Relaxed crystal structures

Al24TiB7N32 (P1), relaxed in r2SCAN:
{"group": "P1", "cell": {"a": 9.546, "b": 9.459, "c": 9.282, "alpha": 80.96, "beta": 69.35, "gamma": 119.51}, "sites": [["Al", "1a", 0.7496, 0.6245, 0.6251], ["Al", "1a", 0.3252, 0.3749, 0.7754], ["Al", "1a", 0.4805, 0.496, -0.0141], ["Al", "1a", 0.9992, 0.9991, -0.0257], ["Al", "1a", 0.5706, 0.7511, 0.145], ["Al", "1a", 0.7373, 0.8538, 0.3654], ["Al", "1a", 0.2466, 0.3738, 0.3536], ["Al", "1a", 0.8415, 0.1183, 0.5126], ["Al", "1a", 1.0026, 0.2403, 0.7266], ["Al", "1a", 0.5013, 0.7578, 0.7307], ["Al", "1a", 0.0794, 0.5043, 0.8888], ["Al", "1a", 0.228, 0.6165, 0.1149], ["Al", "1a", 0.7621, 0.1304, 0.1011], ["Al", "1a", 0.3338, 0.8704, 0.2721], ["Al", "1a", 0.4968, 0.9823, 0.4786], ["Al", "1a", 1.0158, 0.515, 0.4782], ["Al", "1a", 0.595, 0.2441, 0.6377], ["Al", "1a", 0.7555, 0.3657, 0.8495], ["Al", "1a", 0.248, 0.8774, 0.8508], ["Al", "1a", 0.8205, 0.6309, 0.0069], ["Al", "1a", 0.9725, 0.731, 0.2348], ["Al", "1a", 0.5269, 0.2682, 0.2331], ["Al", "1a", 0.0847, 0.9836, 0.3989], ["Al", "1a", 0.2543, 0.118, 0.6032], ["Ti", "1a", 0.3614, 0.1506, 0.0096], ["B", "1a", 0.5689, 0.5156, 0.3447], ["B", "1a", 0.7759, 0.8653, 0.8048], ["B", "1a", 0.0755, 0.1929, 0.1621], ["B", "1a", 0.3285, 0.6156, 0.5173], ["B", "1a", 0.5302, 0.9767, 0.9316], ["B", "1a", 0.8435, 0.3334, 0.2751], ["B", "1a", 0.0377, 0.7373, 0.677], ["N", "1a", 0.148, 0.1813, 0.7647], ["N", "1a", 0.2575, 0.3033, 0.0089], ["N", "1a", 0.4051, 0.3277, 0.3941], ["N", "1a", 0.5447, 0.3999, 0.6902], ["N", "1a", 0.3779, 0.5579, 0.149], ["N", "1a", 0.5349, 0.653, 0.3688], ["N", "1a", 0.6468, 0.7025, 0.7831], ["N", "1a", 0.7949, 0.8185, 0.9596], ["N", "1a", 0.6454, 0.9304, 0.5186], ["N", "1a", 0.8352, 0.0392, 0.7117], ["N", "1a", 0.9025, 0.0585, 0.1531], ["N", "1a", 0.0634, 0.1756, 0.3337], ["N", "1a", 0.8979, 0.3042, 0.8899], ["N", "1a", 0.018, 0.4443, 0.1183], ["N", "1a", 0.1544, 0.4423, 0.5213], ["N", "1a", 0.3108, 0.567, 0.713], ["N", "1a", 0.1331, 0.6892, 0.2712], ["N", "1a", 0.3423, 0.7821, 0.4562], ["N", "1a", 0.3951, 0.819, 0.9045], ["N", "1a", 0.559, 0.9423, 0.0823], ["N", "1a", 0.401, 0.0566, 0.6363], ["N", "1a", 0.5808, 0.1517, 0.8453], ["N", "1a", 0.6681, 0.1958, 0.273], ["N", "1a", 0.8261, 0.3152, 0.4534], ["N", "1a", 0.6258, 0.4203, 0.0113], ["N", "1a", 0.7536, 0.5677, 0.233], ["N", "1a", 0.9115, 0.5753, 0.6514], ["N", "1a", 0.0497, 0.6893, 0.8364], ["N", "1a", 0.8807, 0.7936, 0.4065], ["N", "1a", 0.0841, 0.9088, 0.5951], ["N", "1a", 0.1328, 0.9265, 0.021], ["N", "1a", 0.3258, 0.066, 0.235]]}

Al3BN4 (P1), no spin, relaxed in r2SCAN:
{"group": "P1", "cell": {"a": 5.666, "b": 3.113, "c": 5.218, "alpha": 86.52, "beta": 65.48, "gamma": 108.01}, "sites": [["Al", "1a", 0.2416, 0.8552, 0.7295], ["Al", "1a", 0.2712, 0.4185, 0.2037], ["Al", "1a", 0.7496, 0.6245, 0.6251], ["B", "1a", 0.7233, 0.2445, 0.1785], ["N", "1a", 0.3694, 0.4217, 0.8217], ["N", "1a", 0.4004, 0.9833, 0.3192], ["N", "1a", 0.861, 0.5617, 0.9071], ["N", "1a", 0.8651, 0.2195, 0.3757]]}
